Relaxed structures from a DFT study of CF2 adsorbed on amorphous HfO2 with 6.7 OH per nm²

They can include metastable forms and reference structures, such as a clean host or a free molecule. Learned potentials proposed many of the starting structures, and made any amorphous part.

A slab (CF2H14Hf28O63), relaxed in r2SCAN+rVV10 with the first 49 atoms held:
108
Lattice="11.0452 0 0 -0.3012 10.8186 0 0 0 30" pbc="T T F"
H 3.936 6.808 5
O 4.146 7.473 5.655
H 0.503 1.544 6.021
H 2.618 3.776 6.006
O 1.034 0.885 6.479
O 1.971 3.436 6.627
H 6.892 8.544 6.691
O 1.544 9.102 6.869
O 9.528 8.735 7.066
Hf 3.057 7.979 7.209
H 4.377 10.627 7.22
O 2.018 6.307 7.3
O 4.565 9.685 7.311
O 6.901 8.257 7.61
Hf -0.088 9.996 7.559
O 10.165 4.413 7.75
Hf 2.333 1.742 7.914
O 4.261 1.958 7.916
Hf 1.026 4.792 7.981
H 6.879 6.044 7.958
O 9.872 0.572 8.287
O 6.962 5.309 8.578
O 7.571 2.533 8.751
Hf 8.725 8.243 8.782
O 1.72 0.124 8.932
Hf 5.617 9.168 9.042
O 1.548 3.061 9.13
Hf 8.717 4.309 9.109
O 3.958 7.954 9.117
Hf 5.618 2.347 9.356
O 9.403 6.454 9.389
O 10.53 9.066 9.431
O 5.564 0.263 9.567
Hf 8.797 1.012 9.78
O 7.66 9.826 9.836
O 0.983 5.385 9.872
O 5.046 4.194 9.951
O 6.887 7.56 9.973
O 9.74 2.813 10.215
Hf 6.206 5.764 10.69
O 1.466 8.172 10.661
Hf 0.733 10.249 10.7
Hf -0.152 6.857 10.828
Hf 0.517 3.438 10.92
O 7.726 4.499 10.956
O 4.279 2.079 11.061
O 6.846 1.814 11.203
Hf 3.387 7.977 11.179
O 5.192 9.052 11.168
O 10.005 0.14 11.242
O 1.003 1.473 11.33
O 4.169 6.111 11.315
Hf 5.188 0.318 11.615
O 10.336 5.065 11.634
O 2.818 10.198 11.553
O 9.341 8.053 11.705
Hf 7.342 8.692 11.726
Hf 4.035 4.004 11.753
O 2.103 3.876 12.155
O 6.689 6.876 12.457
O 6.708 10.484 12.451
Hf 7.508 3.138 12.605
O 5.776 4.242 12.599
O 0.476 9.857 12.802
Hf 10.813 1.054 12.981
O 0.362 6.963 13.043
O 8.882 1.724 13.171
O -0.05 3.135 13.207
O 2.987 8.097 13.219
O 4.506 0.242 13.512
Hf 10.228 5.177 13.616
Hf 9.971 8.61 13.704
Hf 2.363 10.191 13.71
O 8.288 4.658 13.805
O 7.872 8.774 13.807
H 5.789 4.779 13.935
O 1.616 1.222 14.047
O 3.216 5.207 14.035
Hf 7.904 0.174 14.111
O 6.639 1.918 14.125
Hf 1.889 3.32 14.155
O 3.944 2.887 14.336
Hf 7.337 6.649 14.362
Hf 1.997 6.744 14.433
O 9.585 10.55 14.36
O 9.336 6.822 14.556
O 0.777 4.982 14.788
O 5.89 5.216 14.86
Hf 4.998 1.377 15.13
O 1.611 8.852 15.214
C 0.33 8.634 15.58
O 6.275 10.718 15.702
O 3.233 10.81 15.701
Hf 4.221 4.634 15.868
O 6.542 7.649 15.897
H 6.163 9.787 15.973
F 0.491 7.194 16.105
O 3.126 6.44 16.171
O 2.372 3.568 16.255
H 5.996 7.16 16.53
H 2.662 10.667 16.459
O 5.09 2.785 16.681
H 1.689 4.109 16.669
F 0.071 9.311 16.732
H 3.177 6.897 17.013
H 5.419 2.776 17.58
O 4.981 5.442 17.556
H 5.718 5.099 18.062

A slab (CF2H14Hf28O63), relaxed in r2SCAN+rVV10 with the first 49 atoms held:
108
Lattice="11.0452 0 0 -0.3012 10.8186 0 0 0 30" pbc="T T F"
H 3.936 6.808 5
O 4.146 7.473 5.655
H 0.503 1.544 6.021
H 2.618 3.776 6.006
O 1.034 0.885 6.479
O 1.971 3.436 6.627
H 6.892 8.544 6.691
O 1.544 9.102 6.869
O 9.528 8.735 7.066
Hf 3.057 7.979 7.209
H 4.377 10.627 7.22
O 2.018 6.307 7.3
O 4.565 9.685 7.311
O 6.901 8.257 7.61
Hf -0.088 9.996 7.559
O 10.165 4.413 7.75
Hf 2.333 1.742 7.914
O 4.261 1.958 7.916
Hf 1.026 4.792 7.981
H 6.879 6.044 7.958
O 9.872 0.572 8.287
O 6.962 5.309 8.578
O 7.571 2.533 8.751
Hf 8.725 8.243 8.782
O 1.72 0.124 8.932
Hf 5.617 9.168 9.042
O 1.548 3.061 9.13
Hf 8.717 4.309 9.109
O 3.958 7.954 9.117
Hf 5.618 2.347 9.356
O 9.403 6.454 9.389
O 10.53 9.066 9.431
O 5.564 0.263 9.567
Hf 8.797 1.012 9.78
O 7.66 9.826 9.836
O 0.983 5.385 9.872
O 5.046 4.194 9.951
O 6.887 7.56 9.973
O 9.74 2.813 10.215
Hf 6.206 5.764 10.69
O 1.466 8.172 10.661
Hf 0.733 10.249 10.7
Hf -0.152 6.857 10.828
Hf 0.517 3.438 10.92
O 7.726 4.499 10.956
O 4.279 2.079 11.061
O 6.846 1.814 11.203
Hf 3.387 7.977 11.179
O 5.192 9.052 11.168
O 10.003 0.14 11.243
O 1.004 1.473 11.33
O 4.171 6.112 11.319
Hf 5.19 0.318 11.617
O 10.334 5.066 11.633
O 2.817 10.199 11.552
O 9.344 8.055 11.705
Hf 7.345 8.694 11.722
Hf 4.04 3.999 11.761
O 2.105 3.89 12.152
O 6.713 10.485 12.445
O 6.695 6.876 12.457
Hf 7.502 3.141 12.607
O 5.776 4.257 12.616
O 0.476 9.854 12.8
Hf 10.808 1.053 12.978
O 0.361 6.96 13.042
O 8.882 1.731 13.175
O -0.051 3.134 13.196
O 2.982 8.096 13.219
O 4.513 0.225 13.514
Hf 10.224 5.175 13.615
Hf 9.974 8.611 13.701
Hf 2.365 10.193 13.708
O 8.281 4.664 13.809
O 7.877 8.774 13.8
O 1.609 1.218 14.045
H 5.772 4.813 13.965
Hf 7.903 0.176 14.107
O 6.633 1.914 14.11
Hf 1.884 3.312 14.145
O 3.217 5.208 14.054
O 3.933 2.875 14.309
Hf 1.994 6.74 14.427
Hf 7.34 6.655 14.355
O 9.585 10.55 14.359
O 9.337 6.824 14.556
O 0.775 4.975 14.783
O 5.872 5.254 14.89
Hf 4.999 1.38 15.133
O 1.614 8.855 15.218
C 0.337 8.639 15.578
O 3.523 0.005 15.699
O 6.27 10.711 15.687
Hf 4.202 4.617 15.881
O 6.548 7.713 15.87
H 6.166 9.774 15.944
F 0.51 7.179 16.105
O 2.362 3.542 16.244
O 3.142 6.468 16.18
H 6.007 7.229 16.503
H 2.634 10.727 16.452
O 5.115 2.779 16.646
H 1.672 4.057 16.678
F 0.077 9.301 16.737
H 2.956 6.916 17.006
H 5.492 2.991 17.504
O 4.913 5.112 17.688
H 4.765 5.864 18.26

A slab (CF2H14Hf28O63), relaxed in r2SCAN+rVV10 with the first 49 atoms held:
108
Lattice="11.0452 0 0 -0.3012 10.8186 0 0 0 30" pbc="T T F"
H 3.936 6.808 5
O 4.146 7.473 5.655
H 0.503 1.544 6.021
H 2.618 3.776 6.006
O 1.034 0.885 6.479
O 1.971 3.436 6.627
H 6.892 8.544 6.691
O 1.544 9.102 6.869
O 9.528 8.735 7.066
Hf 3.057 7.979 7.209
H 4.377 10.627 7.22
O 2.018 6.307 7.3
O 4.565 9.685 7.311
O 6.901 8.257 7.61
Hf -0.088 9.996 7.559
O 10.165 4.413 7.75
Hf 2.333 1.742 7.914
O 4.261 1.958 7.916
Hf 1.026 4.792 7.981
H 6.879 6.044 7.958
O 9.872 0.572 8.287
O 6.962 5.309 8.578
O 7.571 2.533 8.751
Hf 8.725 8.243 8.782
O 1.72 0.124 8.932
Hf 5.617 9.168 9.042
O 1.548 3.061 9.13
Hf 8.717 4.309 9.109
O 3.958 7.954 9.117
Hf 5.618 2.347 9.356
O 9.403 6.454 9.389
O 10.53 9.066 9.431
O 5.564 0.263 9.567
Hf 8.797 1.012 9.78
O 7.66 9.826 9.836
O 0.983 5.385 9.872
O 5.046 4.194 9.951
O 6.887 7.56 9.973
O 9.74 2.813 10.215
Hf 6.206 5.764 10.69
O 1.466 8.172 10.661
Hf 0.733 10.249 10.7
Hf -0.152 6.857 10.828
Hf 0.517 3.438 10.92
O 7.726 4.499 10.956
O 4.279 2.079 11.061
O 6.846 1.814 11.203
Hf 3.387 7.977 11.179
O 5.192 9.052 11.168
O 9.964 0.155 11.253
O 0.979 1.468 11.325
O 4.168 6.116 11.341
O 2.806 10.182 11.536
Hf 5.177 0.318 11.623
O 10.322 5.048 11.615
Hf 7.358 8.693 11.736
Hf 4.023 4.013 11.762
O 9.386 8.085 11.754
O 2.098 3.816 12.159
O 6.715 6.868 12.465
O 6.697 10.462 12.471
Hf 7.485 3.116 12.627
O 5.759 4.2 12.635
O 0.455 9.872 12.727
Hf 10.799 1.058 12.981
O 0.395 6.908 12.977
O 8.871 1.724 13.223
O -0.051 3.138 13.239
O 2.97 8.132 13.26
O 4.443 0.218 13.494
Hf 10.258 5.153 13.599
Hf 10.075 8.588 13.694
Hf 2.297 10.15 13.706
O 8.307 4.673 13.787
O 7.933 8.751 13.801
O 1.601 1.202 14.041
H 5.823 4.783 13.982
O 3.28 5.029 13.991
Hf 7.925 0.129 14.124
O 6.603 1.836 14.14
Hf 1.908 3.286 14.193
Hf 2.083 6.637 14.365
Hf 7.399 6.644 14.363
O 9.617 10.519 14.357
O 3.922 2.747 14.492
O 9.422 6.827 14.573
O 0.806 5.002 14.801
O 5.947 5.207 14.904
O 0.859 8.925 14.987
Hf 4.997 1.209 15.17
O 3.2 10.563 15.651
O 6.295 10.584 15.693
Hf 4.293 4.487 15.892
O 6.591 7.671 15.882
H 6.236 9.631 15.93
O 3.397 6.41 15.995
C 1.102 7.968 15.962
O 2.366 3.582 16.291
H 2.741 10.25 16.438
H 6.026 7.195 16.504
F -0.079 7.776 16.643
O 5.168 2.627 16.714
H 1.715 4.147 16.721
H 3.338 6.877 16.834
F 1.922 8.571 16.957
H 5.735 2.667 17.485
O 4.889 5.219 17.658
H 5.306 4.798 18.408

A slab (CF2H14Hf28O63), relaxed in r2SCAN+rVV10 with the first 49 atoms held:
108
Lattice="11.0452 0 0 -0.3012 10.8186 0 0 0 30" pbc="T T F"
H 3.936 6.808 5
O 4.146 7.473 5.655
H 0.503 1.544 6.021
H 2.618 3.776 6.006
O 1.034 0.885 6.479
O 1.971 3.436 6.627
H 6.892 8.544 6.691
O 1.544 9.102 6.869
O 9.528 8.735 7.066
Hf 3.057 7.979 7.209
H 4.377 10.627 7.22
O 2.018 6.307 7.3
O 4.565 9.685 7.311
O 6.901 8.257 7.61
Hf -0.088 9.996 7.559
O 10.165 4.413 7.75
Hf 2.333 1.742 7.914
O 4.261 1.958 7.916
Hf 1.026 4.792 7.981
H 6.879 6.044 7.958
O 9.872 0.572 8.287
O 6.962 5.309 8.578
O 7.571 2.533 8.751
Hf 8.725 8.243 8.782
O 1.72 0.124 8.932
Hf 5.617 9.168 9.042
O 1.548 3.061 9.13
Hf 8.717 4.309 9.109
O 3.958 7.954 9.117
Hf 5.618 2.347 9.356
O 9.403 6.454 9.389
O 10.53 9.066 9.431
O 5.564 0.263 9.567
Hf 8.797 1.012 9.78
O 7.66 9.826 9.836
O 0.983 5.385 9.872
O 5.046 4.194 9.951
O 6.887 7.56 9.973
O 9.74 2.813 10.215
Hf 6.206 5.764 10.69
O 1.466 8.172 10.661
Hf 0.733 10.249 10.7
Hf -0.152 6.857 10.828
Hf 0.517 3.438 10.92
O 7.726 4.499 10.956
O 4.279 2.079 11.061
O 6.846 1.814 11.203
Hf 3.387 7.977 11.179
O 5.192 9.052 11.168
O 9.915 0.169 11.288
O 0.952 1.464 11.34
O 4.166 6.116 11.32
O 10.295 5.035 11.589
O 2.78 10.174 11.556
Hf 5.183 0.319 11.663
Hf 4.024 4.007 11.765
O 9.405 8.092 11.827
Hf 7.383 8.696 11.757
O 2.09 3.822 12.155
O 6.768 6.866 12.464
O 6.694 10.437 12.511
Hf 7.47 3.113 12.602
O 5.779 4.308 12.588
O 0.434 9.893 12.731
O 0.425 6.843 12.904
Hf 10.751 1.051 12.997
O -0.075 3.15 13.22
O 3.031 8.097 13.248
O 8.853 1.766 13.353
O 4.418 0.115 13.536
Hf 10.261 5.139 13.572
O 8.292 4.729 13.797
H 5.783 4.949 13.815
Hf 10.162 8.602 13.774
Hf 2.248 10.085 13.753
O 6.433 1.888 13.881
O 3.214 5.169 13.931
O 7.889 8.704 13.917
O 1.547 1.209 14.071
Hf 7.865 0.155 14.198
Hf 1.859 3.275 14.151
O 3.894 2.861 14.327
Hf 7.491 6.642 14.348
Hf 1.946 6.796 14.365
O 9.605 10.495 14.398
O 9.511 6.819 14.615
O 0.782 5.042 14.815
O 5.859 5.382 14.775
O 0.998 8.586 14.862
Hf 5.023 1.21 15.139
Hf 4.198 4.569 15.623
O 6.615 0.128 15.723
O 3.095 10.654 15.697
O 3.109 6.417 16.144
O 2.362 3.634 16.246
O 6.963 7.155 16.319
O 5.096 2.813 16.54
H 2.532 10.65 16.475
H 1.691 4.231 16.596
H 3.562 7.122 16.622
H 6.904 9.178 16.721
H 6.067 5.961 17.042
C 6.653 8.182 17.083
H 5.702 2.932 17.275
F 5.245 8.204 17.295
O 5.377 5.343 17.429
H 4.956 5.861 18.124
F 7.156 8.002 18.348

A slab (CF2H14Hf28O63), relaxed in r2SCAN+rVV10 with the first 49 atoms held:
108
Lattice="11.0452 0 0 -0.3012 10.8186 0 0 0 30" pbc="T T F"
H 3.936 6.808 5
O 4.146 7.473 5.655
H 0.503 1.544 6.021
H 2.618 3.776 6.006
O 1.034 0.885 6.479
O 1.971 3.436 6.627
H 6.892 8.544 6.691
O 1.544 9.102 6.869
O 9.528 8.735 7.066
Hf 3.057 7.979 7.209
H 4.377 10.627 7.22
O 2.018 6.307 7.3
O 4.565 9.685 7.311
O 6.901 8.257 7.61
Hf -0.088 9.996 7.559
O 10.165 4.413 7.75
Hf 2.333 1.742 7.914
O 4.261 1.958 7.916
Hf 1.026 4.792 7.981
H 6.879 6.044 7.958
O 9.872 0.572 8.287
O 6.962 5.309 8.578
O 7.571 2.533 8.751
Hf 8.725 8.243 8.782
O 1.72 0.124 8.932
Hf 5.617 9.168 9.042
O 1.548 3.061 9.13
Hf 8.717 4.309 9.109
O 3.958 7.954 9.117
Hf 5.618 2.347 9.356
O 9.403 6.454 9.389
O 10.53 9.066 9.431
O 5.564 0.263 9.567
Hf 8.797 1.012 9.78
O 7.66 9.826 9.836
O 0.983 5.385 9.872
O 5.046 4.194 9.951
O 6.887 7.56 9.973
O 9.74 2.813 10.215
Hf 6.206 5.764 10.69
O 1.466 8.172 10.661
Hf 0.733 10.249 10.7
Hf -0.152 6.857 10.828
Hf 0.517 3.438 10.92
O 7.726 4.499 10.956
O 4.279 2.079 11.061
O 6.846 1.814 11.203
Hf 3.387 7.977 11.179
O 5.192 9.052 11.168
O 9.956 0.169 11.263
O 0.983 1.479 11.338
O 4.18 6.116 11.338
O 2.795 10.181 11.549
Hf 5.159 0.299 11.638
O 10.288 5.037 11.588
Hf 7.386 8.688 11.75
Hf 4.032 3.994 11.777
O 9.41 8.104 11.789
O 2.089 3.898 12.151
O 6.774 6.862 12.481
O 6.701 10.458 12.48
Hf 7.467 3.133 12.608
O 5.772 4.271 12.629
O 0.45 9.908 12.725
O 0.4 6.863 12.9
Hf 10.783 1.066 12.985
O -0.071 3.155 13.209
O 3.018 8.109 13.239
O 8.856 1.74 13.273
O 4.445 0.114 13.536
Hf 10.228 5.151 13.571
Hf 10.158 8.61 13.745
O 8.271 4.72 13.809
O 7.921 8.751 13.844
Hf 2.248 10.087 13.758
H 5.72 4.977 13.941
O 6.542 1.859 14.049
O 3.181 5.199 14.043
Hf 7.904 0.139 14.138
O 1.564 1.223 14.065
Hf 1.855 3.329 14.145
O 3.889 2.853 14.229
Hf 7.461 6.66 14.391
Hf 1.92 6.801 14.355
O 9.617 10.521 14.382
O 9.487 6.847 14.574
O 0.737 5.043 14.816
O 5.81 5.424 14.858
O 0.989 8.624 14.851
Hf 4.914 1.348 15.066
O 3.102 10.708 15.71
O 6.25 10.762 15.724
Hf 4.16 4.675 15.834
O 6.814 7.736 16.102
H 6.162 9.872 16.098
O 2.347 3.548 16.223
O 2.968 6.51 16.16
H 2.777 0.003 16.431
O 5.085 2.823 16.541
H 1.664 4.076 16.653
F 7.909 5.892 16.68
H 2.993 7.05 16.951
C 7.207 7.082 17.157
H 5.423 2.975 17.427
O 4.7 5.123 17.709
H 6.453 6.692 17.842
F 8.156 7.752 17.876
H 4.359 5.763 18.33

A slab (H14Hf28O63), relaxed in r2SCAN+rVV10 with the first 49 atoms held:
105
Lattice="11.0452 0 0 -0.3012 10.8186 0 0 0 30" pbc="T T F"
H 3.936 6.808 5
O 4.146 7.473 5.655
H 0.503 1.544 6.021
H 2.618 3.776 6.006
O 1.034 0.885 6.479
O 1.971 3.436 6.627
H 6.892 8.544 6.691
O 1.544 9.102 6.869
O 9.528 8.735 7.066
Hf 3.057 7.979 7.209
H 4.377 10.627 7.22
O 2.018 6.307 7.3
O 4.565 9.685 7.311
O 6.901 8.257 7.61
Hf -0.088 9.996 7.559
O 10.165 4.413 7.75
Hf 2.333 1.742 7.914
O 4.261 1.958 7.916
Hf 1.026 4.792 7.981
H 6.879 6.044 7.958
O 9.872 0.572 8.287
O 6.962 5.309 8.578
O 7.571 2.533 8.751
Hf 8.725 8.243 8.782
O 1.72 0.124 8.932
Hf 5.617 9.168 9.042
O 1.548 3.061 9.13
Hf 8.717 4.309 9.109
O 3.958 7.954 9.117
Hf 5.618 2.347 9.356
O 9.403 6.454 9.389
O 10.53 9.066 9.431
O 5.564 0.263 9.567
Hf 8.797 1.012 9.78
O 7.66 9.826 9.836
O 0.983 5.385 9.872
O 5.046 4.194 9.951
O 6.887 7.56 9.973
O 9.74 2.813 10.215
Hf 6.206 5.764 10.69
O 1.466 8.172 10.661
Hf 0.733 10.249 10.7
Hf -0.152 6.857 10.828
Hf 0.517 3.438 10.92
O 7.726 4.499 10.956
O 4.279 2.079 11.061
O 6.846 1.814 11.203
Hf 3.387 7.977 11.179
O 5.192 9.052 11.168
O 9.957 0.164 11.262
O 0.98 1.478 11.338
O 4.173 6.113 11.328
O 2.797 10.178 11.55
Hf 5.154 0.3 11.635
O 10.297 5.037 11.595
Hf 7.384 8.697 11.744
Hf 4.027 4.005 11.766
O 9.406 8.091 11.79
O 2.089 3.871 12.16
O 6.733 6.885 12.467
O 6.69 10.459 12.487
Hf 7.482 3.125 12.61
O 5.773 4.242 12.609
O 0.451 9.904 12.728
O 0.391 6.87 12.917
Hf 10.79 1.062 12.99
O -0.071 3.154 13.229
O 3.018 8.109 13.241
O 8.861 1.724 13.261
O 4.433 0.149 13.532
Hf 10.225 5.152 13.58
O 8.282 4.698 13.803
Hf 10.157 8.594 13.752
O 7.942 8.763 13.834
Hf 2.248 10.084 13.76
H 5.798 4.864 13.926
O 3.203 5.199 14.015
Hf 7.914 0.128 14.14
O 1.574 1.224 14.069
O 6.564 1.864 14.091
Hf 1.863 3.327 14.162
O 3.903 2.858 14.302
Hf 7.419 6.694 14.376
Hf 1.93 6.801 14.374
O 9.63 10.519 14.393
O 9.46 6.838 14.618
O 0.747 5.048 14.819
O 5.881 5.307 14.844
O 0.994 8.619 14.859
Hf 4.931 1.325 15.086
O 3.116 10.678 15.709
O 6.249 10.703 15.712
Hf 4.189 4.673 15.804
O 6.638 7.646 15.954
H 6.155 9.775 16.001
O 2.353 3.587 16.247
O 2.959 6.457 16.168
H 6.049 7.143 16.537
H 2.513 10.733 16.456
O 5.052 2.806 16.609
H 1.681 4.16 16.634
H 3.163 6.92 16.983
H 5.472 2.813 17.47
O 4.909 5.535 17.491
H 5.645 5.204 18.008
